Relaxed structures from a DFT study of an O vacancy near the interface of SiO2 on the polar faces of GaN

They can include metastable forms and reference structures, such as a clean host or a free molecule. Learned potentials proposed many of the starting structures, and made any amorphous part.

A periodic cell (Ga158H12N150O145Si66, charge +2), relaxed in HSE06:
531
Lattice="11.0371 11.4701 0 -11.9201 11.4701 0 0.483 -0.349 25.1699" pbc="T T T"
H -7.779 14.167 0.062
N 2.289 8.825 0.349
N -3.067 7.319 0.454
N -3.364 18.642 0.502
N -2.077 4.198 0.629
N 3.191 5.69 0.648
N 5.543 8.041 0.603
N -9.075 8.79 0.609
N 4.589 11.114 0.571
N 0.077 6.505 0.691
N -6.074 8.065 0.731
N -5.637 16.417 0.706
N 5.844 16.367 0.703
N 2.842 17.206 0.727
N -1.087 1.169 0.822
N 1.026 3.462 0.847
N -0.797 9.619 0.787
N 7.767 10.362 0.836
N -3.837 10.463 0.814
N -9.92 11.912 0.802
N 1.444 11.954 0.827
N 6.793 13.389 0.847
N -2.482 15.687 0.772
N -0.24 17.953 0.765
N -1.134 21.036 0.806
N -6.911 11.159 0.89
N -1.618 12.7 0.885
N -4.714 13.45 0.931
N 0.605 14.952 0.871
N 3.713 14.189 0.958
Ga 4.09 9.328 1.12
N -7.792 14.175 1.066
Ga -3.434 5.473 1.203
Ga 1.859 7.053 1.196
Ga -1.242 7.786 1.239
Ga -0.35 4.748 1.33
Ga 4.979 6.255 1.279
Ga -4.294 8.627 1.348
Ga -10.359 10.037 1.333
Ga 1.025 10.104 1.285
Ga 3.279 12.358 1.348
Ga -1.575 19.209 1.284
Ga -2.448 2.426 1.36
Ga -6.426 6.212 1.381
Ga 7.314 8.544 1.358
Ga -7.405 9.341 1.405
Ga 6.326 11.585 1.361
Ga 2.371 15.46 1.446
Ga -0.725 16.233 1.435
Ga -3.863 16.924 1.36
Ga 1.509 18.533 1.365
Ga 0.625 1.672 1.462
Ga 2.763 3.992 1.494
Ga -2.06 10.93 1.452
Ga 9.515 10.89 1.463
Ga -5.16 11.666 1.534
Ga 0.122 13.188 1.502
Ga -2.926 13.932 1.489
Ga -6.02 14.723 1.526
Ga 5.487 14.666 1.499
Ga -8.21 12.376 1.58
N 4.108 9.311 3.142
N -3.396 5.52 3.203
N 4.989 6.279 3.237
N 1.904 7.053 3.188
N -1.224 7.799 3.216
N 1.031 10.08 3.239
N -2.496 2.439 3.32
N -0.317 4.732 3.284
N -6.461 6.271 3.315
N 7.232 8.537 3.279
N -4.277 8.576 3.285
N -10.426 10.083 3.298
N 6.327 11.592 3.31
N 3.25 12.363 3.313
N -3.845 16.979 3.295
N 1.49 18.511 3.323
N -1.634 19.252 3.257
N 0.613 1.675 3.383
N 2.777 3.995 3.399
N -7.356 9.332 3.35
N -2.062 10.868 3.381
N 9.448 10.852 3.383
N -5.153 11.634 3.443
N 0.148 13.159 3.414
N -2.955 13.931 3.418
N -6.038 14.702 3.438
N 5.458 14.671 3.408
N 2.355 15.453 3.372
N -0.747 16.206 3.365
N -8.24 12.385 3.477
Ga -2.09 4.248 3.923
Ga 3.223 5.803 3.931
Ga 0.128 6.536 3.872
Ga -2.959 7.278 3.923
Ga 5.428 8.062 3.889
Ga 2.362 8.82 3.882
Ga -0.731 9.562 3.924
Ga 4.557 11.073 3.925
Ga -1.168 1.18 3.999
Ga 1 3.479 3.993
Ga -5.129 5.004 3.966
Ga -6.032 8.051 3.978
Ga -9.117 8.821 3.997
Ga -3.819 10.339 4.014
Ga 7.664 10.333 3.957
Ga -10.02 11.849 4.032
Ga 1.481 11.853 3.953
Ga -1.618 12.647 4.038
Ga 6.78 13.376 3.976
Ga 3.675 14.151 3.993
Ga 0.59 14.946 4.018
Ga -2.517 15.723 4.008
Ga -5.611 16.507 3.992
Ga 2.814 17.237 3.983
Ga -0.29 18.001 3.958
Ga -3.376 18.748 3.97
Ga -1.152 21.026 3.958
Ga -6.914 11.094 4.065
Ga -4.716 13.423 4.065
Ga -7.816 14.194 4.063
N 0.137 6.531 5.842
N 2.362 8.834 5.848
N -1.178 1.171 5.942
N 1.004 3.467 5.917
N -2.098 4.249 5.875
N -5.154 5.006 5.908
N 3.241 5.78 5.873
N -2.962 7.285 5.882
N -6.032 8.052 5.93
N 5.44 8.057 5.859
N -9.118 8.835 5.94
N -0.722 9.569 5.874
N 7.653 10.33 5.903
N 4.559 11.088 5.886
N 1.465 11.856 5.899
N 6.752 13.388 5.909
N 3.656 14.165 5.936
N 0.573 14.936 5.939
N -2.534 15.726 5.94
N -5.608 16.494 5.928
N 2.811 17.234 5.917
N -0.299 17.999 5.91
N -3.395 18.755 5.913
N -1.158 21.034 5.904
N -3.826 10.334 5.951
N -6.918 11.102 5.996
N -10.023 11.858 5.961
N -1.622 12.641 5.974
N -4.736 13.412 5.982
N -7.827 14.186 5.99
Ga -2.526 2.459 6.519
Ga -0.326 4.742 6.512
Ga 1.912 7.051 6.485
Ga -1.195 7.799 6.519
Ga 4.122 9.314 6.547
Ga 9.427 10.83 6.541
Ga 6.326 11.604 6.543
Ga 3.225 12.362 6.537
Ga 5.438 14.688 6.54
Ga 1.484 18.507 6.536
Ga 0.596 1.686 6.582
Ga 2.752 4.017 6.561
Ga -3.408 5.513 6.579
Ga -6.47 6.267 6.591
Ga 4.989 6.291 6.572
Ga -4.269 8.551 6.591
Ga 7.197 8.557 6.561
Ga -7.351 9.311 6.615
Ga 1.029 10.084 6.554
Ga -2.043 10.826 6.561
Ga -5.144 11.616 6.606
Ga -8.263 12.38 6.593
Ga 0.17 13.144 6.574
Ga -2.962 13.933 6.566
Ga -6.05 14.714 6.593
Ga 2.33 15.462 6.567
Ga -0.753 16.206 6.559
Ga -3.857 16.991 6.611
Ga -1.633 19.271 6.561
Ga 0.58 21.555 6.613
N 1.932 7.05 8.411
N 8.488 13.927 8.443
N 0.609 1.676 8.528
N 2.719 4.021 8.495
N -0.334 4.721 8.453
N -3.437 5.511 8.539
N -6.476 6.271 8.544
N 4.994 6.28 8.528
N -1.207 7.802 8.47
N -4.268 8.56 8.544
N 7.202 8.56 8.522
N 4.135 9.315 8.519
N 1.025 10.093 8.528
N -2.03 10.815 8.5
N 9.441 10.816 8.485
N -5.142 11.616 8.548
N 6.33 11.611 8.496
N -8.273 12.381 8.531
N 3.21 12.37 8.483
N 0.177 13.14 8.524
N -2.986 13.93 8.484
N -6.068 14.712 8.525
N 5.415 14.701 8.484
N 2.287 15.48 8.499
N -0.769 16.187 8.493
N 1.496 18.514 8.455
N -1.649 19.272 8.504
N -7.341 9.316 8.575
N -3.882 16.983 8.566
N 0.58 21.565 8.575
Ga 0.164 6.524 8.99
Ga -1.638 12.646 9.027
Ga 9.829 12.648 9.013
Ga -0.275 17.993 9.023
Ga -2.099 4.223 9.117
Ga 2.342 8.798 9.124
Ga -6.924 11.139 9.141
Ga 4.554 11.132 9.102
Ga -4.746 13.428 9.149
Ga 6.731 13.418 9.114
Ga -7.869 14.212 9.074
Ga 3.621 14.194 9.051
Ga 0.976 3.47 9.186
Ga 3.218 5.783 9.175
Ga -2.953 7.281 9.193
Ga -6.004 8.024 9.22
Ga 5.466 8.031 9.201
Ga -0.718 9.543 9.202
Ga -3.79 10.344 9.178
Ga 7.679 10.346 9.154
Ga -10.011 11.874 9.243
Ga 1.478 11.863 9.22
Ga 0.546 14.93 9.199
Ga -2.539 15.698 9.151
Ga 5.834 16.452 9.241
Ga 2.786 17.24 9.188
Ga -3.404 18.761 9.204
Ga 1.9 20.265 9.163
Ga -1.172 21.019 9.22
Ga -5.653 16.469 9.258
N 0.223 6.522 10.856
N -1.678 12.658 10.899
N 9.792 12.658 10.885
N 3.552 14.227 10.93
N -0.22 17.995 10.886
N -7.935 14.239 10.953
N -2.121 4.207 11.052
N 3.23 5.772 11.095
N 2.379 8.803 11.07
N -3.728 10.372 11.118
N 7.741 10.372 11.099
N -6.942 11.157 11.115
N 4.536 11.151 11.077
N -4.793 13.435 11.089
N 6.685 13.427 11.059
N -2.563 15.683 11.087
N 2.79 17.238 11.105
N 1.939 20.273 11.105
N 0.895 3.437 11.204
N -2.962 7.267 11.165
N -5.988 8.054 11.228
N 5.483 8.053 11.22
N -0.682 9.486 11.235
N 0.459 14.903 11.216
N -3.411 18.747 11.174
N -1.135 20.961 11.245
N -9.992 11.884 11.291
N 1.494 11.874 11.277
N -5.706 16.437 11.264
N 5.775 16.427 11.254
Ga -7.342 9.346 11.479
Ga 4.131 9.347 11.457
Ga -0.378 4.849 11.6
Ga -0.815 16.32 11.626
Ga 0.431 1.581 11.696
Ga -1.127 7.597 11.664
Ga -1.93 10.909 11.678
Ga 9.534 10.914 11.675
Ga -5.115 11.635 11.698
Ga 6.356 11.631 11.678
Ga -8.171 12.526 11.737
Ga 3.313 12.517 11.724
Ga 0.003 13.044 11.702
Ga -2.993 13.887 11.671
Ga 8.478 13.889 11.652
Ga -6.201 14.598 11.727
Ga 5.279 14.586 11.711
Ga -1.575 19.072 11.68
Ga 2.713 4.009 11.79
Ga -3.456 5.448 11.763
Ga 1.895 7.005 11.77
Ga 2.284 15.467 11.781
Ga -3.903 16.93 11.781
Ga 1.458 18.471 11.793
Ga -4.2 8.618 11.874
Ga 7.27 8.626 11.875
Ga 1.1 10.03 11.911
Ga 0.648 21.507 11.912
Ga 4.907 6.274 11.976
Ga 4.471 17.744 11.968
O -0.861 6.05 13.051
O -1.312 17.528 13.074
O -0.962 11.796 13.185
O 10.491 11.803 13.178
O -7.041 13.535 13.203
O 4.423 13.499 13.187
H 2.714 3.952 13.32
H 1.675 6.937 13.283
H 2.314 15.388 13.307
H 1.235 18.393 13.304
O -5.277 11.291 13.43
O 6.173 11.296 13.412
O -2.987 13.444 13.425
O 8.485 13.47 13.413
O -3.293 5.284 13.55
O -3.76 16.817 13.574
O -4.061 8.931 13.662
O 7.402 8.953 13.664
O -10.051 9.746 13.654
O 1.466 9.722 13.65
O 4.757 6.374 13.805
O 4.303 17.914 13.787
Si -1.881 5.575 14.241
Si -2.104 12.387 14.249
Si 9.357 12.405 14.243
Si -2.338 17.062 14.261
Si -4.402 10.343 14.381
Si 7.047 10.365 14.38
O -2.985 11.108 14.735
O 8.459 11.141 14.735
Si -6.979 13.889 14.81
Si 4.479 13.866 14.794
Si -9.146 9.495 14.942
O -7.94 10.597 14.907
O -5.889 15.102 14.918
O 5.565 15.09 14.867
O -1.326 4.256 14.965
O 3.119 8.037 14.972
Si 2.348 9.456 14.956
O 3.508 10.601 14.978
O -1.82 15.713 14.959
O 2.609 19.523 14.993
Si 3.428 18.138 15.127
Si 3.908 6.642 15.154
O -1.901 6.814 15.281
O -8.436 14.35 15.334
O 3.023 14.342 15.305
O 2.35 16.918 15.283
O -2.319 18.282 15.326
O 2.807 5.446 15.368
O -0.925 1.68 15.46
O -1.369 13.141 15.472
O 0.501 14.957 15.637
O 0.96 3.475 15.729
O -5.385 10.213 15.676
O 6.075 10.228 15.682
O -6.508 12.64 15.705
O 4.943 12.64 15.727
Si -0.613 3.196 15.945
Si -6.75 11.05 15.912
Si -1.059 14.669 15.921
Si 2.013 15.462 15.889
Si 2.476 3.98 15.958
O -4.18 5.841 16.01
Si 4.708 11.05 15.971
Si 6.28 15.781 16.149
O -4.571 17.289 16.084
Si -5.167 15.765 16.209
O 1.462 9.541 16.291
O 1.021 21.155 16.277
Si -3.026 6.932 16.422
O -6.764 6.756 16.548
Si -3.429 18.398 16.48
O 4.768 6.741 16.573
O -3.356 8.508 16.642
O 8.135 8.498 16.696
O -4.036 14.75 16.738
O 7.423 14.782 16.683
O -1.052 9.857 16.836
O -1.526 21.398 16.808
O 5.132 15.889 17.292
O -7.251 10.78 17.427
O -6.309 15.882 17.357
Si -0.061 21.058 17.438
O -1.181 3.33 17.475
O 2.627 4.032 17.549
Si 0.411 9.545 17.484
Si -2.529 9.64 17.465
Si 8.944 9.666 17.486
O 4.23 10.761 17.489
O -1.58 14.824 17.467
O 2.132 15.552 17.475
O -3.436 10.967 17.664
O 7.992 10.954 17.695
Si 5.242 5.9 17.898
O -2.45 6.458 17.857
Si 4.755 17.368 17.856
O -2.844 17.944 17.921
Si -2.717 3.2 18.032
Si -3.099 14.665 18.061
O -0.08 19.556 18.08
O 0.408 8.101 18.25
O 0.834 10.726 18.53
O -10.694 10.695 18.568
O -4.959 6.398 18.698
O 6.567 6.383 18.764
O -3.331 13.276 18.835
O 8.035 13.288 18.8
Si 2.699 4.827 18.93
O 4.016 5.776 18.946
Si -7.075 11.34 18.921
Si 2.214 16.3 18.879
O 3.544 17.23 18.916
O -2.179 9.196 18.99
O 9.362 9.254 19.009
Si 4.365 11.252 19.021
Si -3.955 11.798 18.964
Si 7.478 11.792 18.995
O -3.176 4.349 19.089
Si -3.421 5.952 19.05
O -5.549 11.82 19.11
O -7.987 12.674 19.121
O -3.559 15.811 19.126
O 0.919 17.248 19.131
Si -3.807 17.414 19.107
O 1.38 5.735 19.172
O 5.897 11.719 19.212
O 3.464 12.586 19.235
Si 0.467 18.778 19.392
Si 0.895 7.239 19.533
O 1.784 19.596 19.832
O 2.316 15.081 19.916
O 2.845 3.63 20.012
O 3.931 10.016 20.016
O -7.476 10.158 19.977
O 2.198 7.984 20.119
Si -10.78 11.25 20.086
Si 0.678 11.268 20.051
Si -8.847 13.519 20.192
Si 2.61 13.534 20.24
O 1.626 1.317 20.262
Si -2.126 10.108 20.33
O -3.422 11.067 20.32
O 8.103 11.125 20.342
O 1.158 12.791 20.306
O -2.952 6.612 20.444
Si 9.369 10.142 20.367
O -0.87 11.108 20.46
O -3.303 18.042 20.517
O -0.318 7.108 20.635
O 10.655 11.092 20.582
O -0.698 18.75 20.551
Si -8.644 9.305 20.739
Si 2.764 9.28 20.888
O 1.562 10.348 21.039
O -9.834 10.364 21.051
Si -1.787 7.375 21.26
Si -2.14 18.899 21.256
O -2.066 8.957 21.447
O -2.581 20.441 21.474
O -7.944 13.45 21.557
O 3.491 13.673 21.59
O -8.169 8.609 22.102
O 3.078 8.72 22.402
O 4.786 11.509 22.369
O -1.948 6.853 22.825
Si 4.315 12.985 22.77
O -2.083 18.377 22.828
Si -7.473 13.795 23.023
O 2.351 5.715 23.433
O 5.398 8.836 23.405
O -5.959 14.243 23.35
O 4.627 16.237 23.449
O -3.089 4.281 23.543
O -0.405 4.677 23.469
O 5.013 5.39 23.463
O 5.508 13.784 23.516
O -4.795 17.968 23.536
O 1.367 0.84 23.614
O -1.406 2.22 23.554
O -4.62 6.753 23.623
O 0.791 7.894 23.603
O -6.19 9.185 23.645
O -2.212 13.842 23.647
O -0.728 16.106 23.609
O 1.972 16.448 23.575
O 0.927 19.101 23.573
Si 2.151 8.732 23.735
O -1.887 10.866 23.704
O 0.602 12.677 23.737
Si 2.318 19.902 23.659
O 3.442 3.338 23.819
O -3.418 8.813 23.767
O -9.04 10.051 23.846
O 1.73 10.294 23.805
Ga 5.495 10.648 23.753
O 9.858 10.581 23.787
O 7.253 11.144 23.777
O -4.507 11.339 23.796
O -7.739 12.247 23.791
O -3.306 16.254 23.775
Ga 0.627 6.087 23.887
Si -3.06 7.247 23.914
O 7.972 8.586 23.9
O 3.174 12.659 23.932
Ga 6.192 15.477 23.921
Ga -5.374 15.951 23.93
Si -3.176 17.981 23.927
O 3.669 18.552 23.871
Ga -0.447 0.784 24.028
Si -1.618 3.755 23.969
Si 3.594 4.988 24.05
Ga 0.474 17.396 23.99
Si 6.444 7.896 24.073
Ga -1.143 12.447 24.09
Si 3.377 16.888 24.122
Si -5.825 7.729 24.163
Si 8.392 10.15 24.24
Si -3.297 10.347 24.209
Ga -6.222 10.911 24.171
Si -9.297 11.562 24.225
Si 1.841 11.825 24.248
Si -1.976 15.319 24.164
H -0.343 9.314 24.935
H 1.577 3.06 25
H 7.216 13.004 24.996
H 1.09 14.576 25.019
H -0.695 20.75 24.957
H -4.236 13.054 25.079
H 4.26 13.848 25.112
